Relaxed structures: Pnma Sb2S3(100) on Pnma Sb2Se3(100)

1 cell of Sb2S3(100) on 1 of Sb2Se3(100), with [010] along [010]; the film is strained by +4.0% and +3.7% in the plane and −2.4% along its normal. The learned potential PET-MAD placed the film on the substrate, for up to three pairs of terminations. DFT then relaxed up to 6 Å on each side of the interface, with the rest of the substrate held and the rest of the film rigid, and the same atoms of each slab alone.

The strained slab of Pnma Sb2S3(100) alone (24 S and 16 Sb atoms), relaxed in r2SCAN+rVV10:
40
Lattice="3.9915 0 0 0 11.6356 0 0 0 34.56" pbc="T T F"
S 1.051 2.325 6.676
Sb 3.052 0.653 7.308
S 3.042 5.189 7.442
S 1.037 10.438 8.308
Sb 1.043 4.054 8.54
Sb 3.053 8.066 9.209
S 3.043 1.481 9.588
S 1.056 6.789 10.202
Sb 0.964 11.364 10.569
S 3.034 9.589 11.179
S 1.073 3.846 12.219
Sb 3.072 5.571 12.849
S 3.068 1.013 13.137
S 1.077 7.35 13.88
Sb 1.073 2.257 14.152
Sb 3.074 9.743 14.83
S 3.07 4.631 15.103
S 1.08 10.965 15.858
Sb 1.079 6.405 16.137
S 3.07 8.139 16.756
S 1.073 2.296 17.805
Sb 3.06 0.575 18.444
S 3.07 5.134 18.715
S 1.071 10.438 19.469
Sb 1.075 3.894 19.736
Sb 3.063 8.048 20.417
S 3.069 1.519 20.7
S 1.065 6.818 21.437
Sb 1.067 11.374 21.723
S 3.067 9.645 22.345
S 1.068 3.758 23.388
Sb 3.062 5.515 24.01
S 3.068 0.958 24.381
S 1.074 7.253 24.989
Sb 1.072 2.246 25.364
Sb 3.066 9.852 26.045
S 3.067 4.559 26.26
S 1.07 10.959 27.153
Sb 1.073 6.429 27.269
S 3.067 8.092 27.891
